Relaxed point defects in RhZn2Li5 (R-3m)

Each is one defect in a periodic cell, named by the atoms that it adds and removes. Nearby atoms may have rearranged, and its site needn't be the most stable one. Unless it was free, the lattice is the bulk crystal's, which may come from another functional.

One Zn vacancy (Li35Rh7Zn13), relaxed in r2SCAN:
55
Lattice="-2.1365 -6.1675 7.6555 -6.4094 -1.2335 -7.6555 4.2729 -4.934 -7.6555" pbc="T T T"
Li -2.136 -6.167 -12.814
Li -2.127 -7.998 -10.12
Li -3.727 -5.261 -10.12
Li -0.556 -5.244 -10.12
Zn -4.27 -7.403 -8.496
Zn 0 -7.398 -8.496
Zn -2.139 -3.702 -8.496
Rh -2.129 -8.774 -7.713
Rh -4.397 -4.871 -7.713
Rh 0.117 -4.858 -7.713
Li -2.136 -6.167 -7.514
Zn -4.279 -9.855 -6.869
Zn 2.128 -6.179 -6.869
Zn -4.259 -2.468 -6.869
Li -2.103 -11.155 -5.978
Li -0.091 -7.358 -6.037
Li -4.19 -7.344 -6.037
Li -2.128 -3.801 -6.037
Li -6.472 -3.703 -5.978
Li 2.166 -3.645 -5.978
Li -2.11 -8.662 -5.167
Li -4.31 -4.943 -5.167
Li 0.011 -4.898 -5.167
Li -4.286 -9.768 -4.003
Li 2.056 -6.229 -4.003
Li -4.179 -2.506 -4.003
Li -2.136 -6.167 -3.819
Li -0.267 -10.035 -3.703
Li -6.421 -5.852 -3.703
Li 0.279 -2.615 -3.703
Li -4.301 -7.405 -2.612
Li 0.017 -7.423 -2.612
Li -2.126 -3.674 -2.612
Li -6.422 -8.749 -1.766
Li -2.143 -8.714 -1.751
Li 2.242 -8.588 -1.766
Li -4.338 -4.888 -1.751
Li 0.072 -4.9 -1.751
Li -2.229 -1.166 -1.766
Zn 0.079 -9.807 -0.864
Zn -6.396 -6.267 -0.864
Zn -2.136 -6.167 -0.921
Zn -0.093 -2.429 -0.864
Rh -4.245 -7.403 -0.027
Rh -0.012 -7.376 -0.027
Rh -2.152 -3.724 -0.027
Zn -2.119 -8.62 0.808
Zn -4.27 -4.956 0.808
Zn -0.021 -4.926 0.808
Li -2.136 -6.167 1.601
Li -4.095 -7.508 2.562
Li 0.004 -7.193 2.562
Li -2.318 -3.801 2.562
Li -2.136 -6.167 5.018
Rh -2.136 -6.167 7.61
